Relaxed structures: Aea2 Si2CN4(100) on Pm-3m CsBr(110)

3 cells of Si2CN4(100) on 4 of CsBr(110), with [01-1] along [1-11]; the film is strained by +2.0% and +0.1% in the plane and −0.5% along its normal. The learned potential PET-MAD placed the film on the substrate, for up to three pairs of terminations. DFT then relaxed up to 6 Å on each side of the interface, with the rest of the substrate held and the rest of the film rigid, and the same atoms of each slab alone.

The interface (24 Br, 21 C, 24 Cs, 84 N and 42 Si atoms), relaxed in r2SCAN+rVV10:
195
Lattice="4.2709 6.04 0 -12.8127 6.04 0 0 0 50.4" pbc="T T F"
Cs -4.271 3.019 7.528
Cs 0 3.019 7.528
Br -10.678 6.035 7.514
Br -6.407 6.035 7.514
Br -2.136 6.035 7.514
Br 2.135 6.035 7.514
Cs -8.541 9.059 7.528
Cs -4.271 9.059 7.528
Br -2.144 3.018 10.532
Br 2.127 3.018 10.532
Cs -12.802 6.049 10.538
Cs -8.531 6.049 10.538
Cs -4.26 6.049 10.538
Cs 0.011 6.049 10.538
Br -6.415 9.058 10.532
Br -2.144 9.058 10.532
Cs -4.271 3.02 13.567
Cs 0 3.02 13.567
Br -10.677 6.04 13.567
Br -6.406 6.04 13.567
Br -2.135 6.04 13.567
Br 2.136 6.04 13.567
Cs -8.542 9.06 13.567
Cs -4.271 9.06 13.567
Cs 0 0 16.587
Br -6.406 3.02 16.587
Br -2.135 3.02 16.587
Br 2.135 3.02 16.587
Cs -8.542 6.04 16.587
Cs -4.271 6.04 16.587
Cs 0 6.04 16.587
Br -6.406 9.06 16.587
Cs -4.334 3.055 19.513
Br -10.687 5.999 19.596
Br -6.404 5.994 19.561
Cs -8.544 8.989 19.606
Cs -4.289 9.032 19.602
Cs 0.126 3.051 19.653
Br -2.085 5.947 19.714
Br 2.144 6.205 19.719
Br -6.443 8.905 22.417
Br -6.323 3.061 22.495
Br -10.645 9.014 22.543
Cs -8.51 11.878 22.634
Cs -4.241 6.061 22.688
Cs -8.576 5.873 22.786
Cs 0.106 6.343 22.752
Br -1.671 3.22 23.397
N -2.536 5.527 25.385
N 0.253 1.424 25.457
Si -1.483 4.27 25.505
N -5.229 9.688 25.542
N 0.16 4.756 25.626
C 1.049 5.557 25.81
N -5.103 4.584 25.898
N 1.978 6.328 25.891
N -9.717 6.995 25.879
C -8.81 7.822 25.895
N -7.864 8.548 25.871
C -5.938 3.736 25.96
Si -11.326 6.602 26.019
Si -4.118 8.614 26.012
N -2.481 8.861 26.018
Si -1.099 1.402 26.453
Si -3.778 5.569 26.462
Si -6.611 9.595 26.474
N -1.804 2.99 26.653
N -4.55 7.128 26.724
N -7.374 11.138 26.758
N -3.327 4.966 28.042
N -0.569 0.867 28.064
Si -2.66 3.366 28.129
N -6.204 8.966 28.066
Si -5.524 7.372 28.172
Si -8.394 11.37 28.185
N -6.749 6.2 28.299
N -9.575 10.155 28.304
N -3.91 2.225 28.353
C 2.246 3.485 28.603
C -7.729 5.57 28.63
C -0.608 7.615 28.667
N 1.293 2.795 28.871
N -8.683 4.896 28.935
N -1.552 6.928 28.976
Si -0.215 2.068 29.263
Si -3.024 6.126 29.281
Si -5.889 10.145 29.286
N -1.49 3.232 29.418
N -4.35 7.248 29.439
N -7.206 11.269 29.445
N -0.055 1.23 30.776
N -2.902 5.256 30.776
N -5.75 9.283 30.776
Si -1.625 4.094 30.931
Si -11.591 6.107 30.931
Si -4.473 8.12 30.931
N -0.085 4.727 31.275
N -10.051 6.74 31.275
N -2.932 8.754 31.275
C -6.34 3.547 31.436
C 0.778 5.561 31.436
C -9.187 7.574 31.436
N -5.444 4.329 31.604
N 1.674 6.343 31.604
N -8.291 8.356 31.604
Si -1.306 1.334 31.98
Si -4.153 5.361 31.98
Si -7 9.387 31.98
N -1.976 2.919 32.143
N -4.823 6.946 32.143
N -7.67 10.973 32.143
N -0.558 0.903 33.476
N -3.406 4.93 33.476
N -6.253 8.956 33.476
Si -2.73 3.346 33.638
Si -5.578 7.373 33.638
Si -8.425 11.399 33.638
N -4.021 2.313 34.014
N -6.869 6.34 34.014
N -9.716 10.366 34.014
C 2.202 3.539 34.176
C -7.763 5.553 34.176
C -0.645 7.566 34.176
N 1.335 2.713 34.346
N -8.63 4.726 34.346
N -1.512 6.74 34.346
Si -0.205 2.078 34.688
Si -3.053 6.105 34.688
Si -5.9 10.132 34.688
N -1.484 3.24 34.845
N -4.331 7.266 34.845
N -7.178 11.293 34.845
N -0.055 1.23 36.196
N -2.902 5.256 36.196
N -5.75 9.283 36.196
Si -1.625 4.094 36.35
Si -11.591 6.107 36.35
Si -4.473 8.12 36.35
N -0.085 4.727 36.694
N -10.051 6.74 36.694
N -2.932 8.754 36.694
C -6.34 3.547 36.856
C 0.778 5.561 36.856
C -9.187 7.574 36.856
N -5.444 4.329 37.024
N 1.674 6.343 37.024
N -8.291 8.356 37.024
Si -1.306 1.334 37.4
Si -4.153 5.361 37.4
Si -7 9.387 37.4
N -1.976 2.919 37.563
N -4.823 6.946 37.563
N -7.67 10.973 37.563
N -0.554 0.899 38.894
N -3.401 4.926 38.894
N -6.248 8.952 38.894
Si -2.754 3.324 39.049
Si -5.601 7.35 39.049
Si -8.449 11.377 39.049
N -4.01 2.209 39.378
N -6.857 6.236 39.378
N -9.704 10.263 39.378
C 2.157 3.542 39.665
C -7.808 5.556 39.665
C -0.69 7.569 39.665
N 1.24 2.817 39.968
N -8.725 4.83 39.968
N -1.607 6.843 39.968
Si -0.266 2.06 40.157
Si -3.113 6.086 40.157
Si -5.96 10.113 40.157
N -1.545 3.226 40.279
N -4.393 7.253 40.279
N -7.24 11.28 40.279
N -0.301 1.072 41.614
N -3.148 5.098 41.614
N -5.995 9.125 41.614
Si -1.927 3.877 41.882
Si -11.893 5.891 41.882
Si -4.774 7.904 41.882
Si -1.806 1.216 42.406
C -6.597 3.294 42.436
N -0.519 4.734 42.396
Si -4.653 5.242 42.406
C 0.521 5.307 42.436
N -10.484 6.748 42.396
C -9.445 7.321 42.436
N -3.366 8.761 42.396
Si -7.501 9.269 42.406
N -5.48 3.798 42.477
N 1.638 5.811 42.477
N -8.327 7.824 42.477
N -2.387 2.636 42.892
N -5.234 6.663 42.892
N -8.081 10.689 42.892

The strained slab of Aea2 Si2CN4(100) alone (21 C, 84 N and 42 Si atoms), relaxed in r2SCAN+rVV10:
147
Lattice="4.2709 6.04 0 -12.8127 6.04 0 0 0 30.72" pbc="T T F"
N 0.332 1.495 6.631
N -2.519 5.521 6.628
N -5.362 9.55 6.631
N 0.268 4.826 6.985
N -9.695 6.833 6.985
N -2.575 8.846 6.982
C -5.987 3.676 7.051
N -5.104 4.474 7.106
Si -1.356 4.512 7.093
C 1.129 5.693 7.052
Si -11.319 6.523 7.093
N 2.016 6.488 7.104
C -8.83 7.697 7.052
N -7.942 8.49 7.105
Si -4.2 8.537 7.093
Si -0.987 1.484 7.643
Si -3.836 5.511 7.643
Si -6.681 9.536 7.643
N -1.718 3.054 7.909
N -4.566 7.08 7.909
N -7.414 11.105 7.908
N -0.512 0.903 9.245
N -3.359 4.93 9.245
N -6.207 8.957 9.245
Si -2.678 3.338 9.357
Si -5.525 7.365 9.358
Si -8.372 11.391 9.357
N -3.895 2.165 9.52
N -6.741 6.191 9.521
N -9.589 10.217 9.52
C 2.244 3.539 9.828
C -7.721 5.553 9.829
C -0.603 7.566 9.828
N 1.294 2.855 10.119
N -8.672 4.868 10.119
N -1.553 6.881 10.119
Si -0.192 2.081 10.464
Si -3.039 6.108 10.464
Si -5.886 10.135 10.464
N -1.497 3.219 10.625
N -4.343 7.246 10.626
N -7.191 11.273 10.625
N -0.049 1.226 11.965
N -2.896 5.253 11.965
N -5.743 9.279 11.965
Si -1.619 4.09 12.12
Si -11.585 6.104 12.12
Si -4.466 8.117 12.12
N -0.079 4.724 12.464
N -10.044 6.737 12.464
N -2.926 8.75 12.464
C -6.334 3.544 12.625
C 0.784 5.557 12.625
C -9.181 7.57 12.625
N -5.437 4.326 12.793
N 1.681 6.339 12.793
N -8.285 8.352 12.793
Si -1.299 1.33 13.169
Si -4.146 5.357 13.169
Si -6.994 9.384 13.169
N -1.97 2.916 13.332
N -4.817 6.942 13.332
N -7.664 10.969 13.332
N -0.552 0.899 14.665
N -3.399 4.926 14.665
N -6.247 8.953 14.665
Si -2.724 3.342 14.827
Si -5.571 7.369 14.827
Si -8.419 11.396 14.827
N -4.015 2.309 15.203
N -6.862 6.336 15.203
N -9.709 10.363 15.203
C 2.208 3.536 15.365
C -7.757 5.549 15.365
C -0.639 7.563 15.365
N 1.341 2.71 15.535
N -8.624 4.723 15.535
N -1.506 6.736 15.535
Si -0.199 2.075 15.877
Si -3.046 6.101 15.877
Si -5.894 10.128 15.877
N -1.478 3.236 16.034
N -4.325 7.263 16.034
N -7.172 11.29 16.034
N -0.049 1.226 17.385
N -2.896 5.253 17.385
N -5.743 9.279 17.385
Si -1.619 4.09 17.539
Si -11.585 6.104 17.539
Si -4.466 8.117 17.539
N -0.079 4.724 17.884
N -10.044 6.737 17.884
N -2.926 8.75 17.884
C -6.334 3.544 18.045
C 0.784 5.557 18.045
C -9.181 7.57 18.045
N -5.437 4.326 18.213
N 1.681 6.339 18.213
N -8.285 8.352 18.213
Si -1.299 1.33 18.589
Si -4.146 5.357 18.589
Si -6.994 9.384 18.589
N -1.97 2.916 18.752
N -4.817 6.942 18.752
N -7.664 10.969 18.752
N -0.547 0.895 20.083
N -3.395 4.922 20.083
N -6.242 8.949 20.083
Si -2.748 3.32 20.238
Si -5.595 7.347 20.238
Si -8.442 11.373 20.238
N -4.003 2.206 20.567
N -6.85 6.232 20.567
N -9.698 10.259 20.567
C 2.163 3.539 20.854
C -7.802 5.552 20.854
C -0.684 7.565 20.854
N 1.247 2.813 21.157
N -8.719 4.827 21.157
N -1.6 6.84 21.157
Si -0.26 2.056 21.346
Si -3.107 6.083 21.346
Si -5.954 10.11 21.346
N -1.539 3.223 21.468
N -4.386 7.25 21.468
N -7.234 11.276 21.468
N -0.294 1.068 22.803
N -3.142 5.095 22.803
N -5.989 9.121 22.803
Si -1.921 3.874 23.07
Si -11.886 5.887 23.07
Si -4.768 7.901 23.07
Si -1.8 1.212 23.595
C -6.591 3.29 23.625
N -0.512 4.731 23.585
Si -4.647 5.239 23.595
C 0.527 5.304 23.625
N -10.478 6.744 23.585
C -9.438 7.317 23.625
N -3.36 8.757 23.585
Si -7.494 9.265 23.595
N -5.473 3.794 23.666
N 1.645 5.807 23.666
N -8.321 7.821 23.666
N -2.381 2.632 24.081
N -5.228 6.659 24.081
N -8.075 10.686 24.081
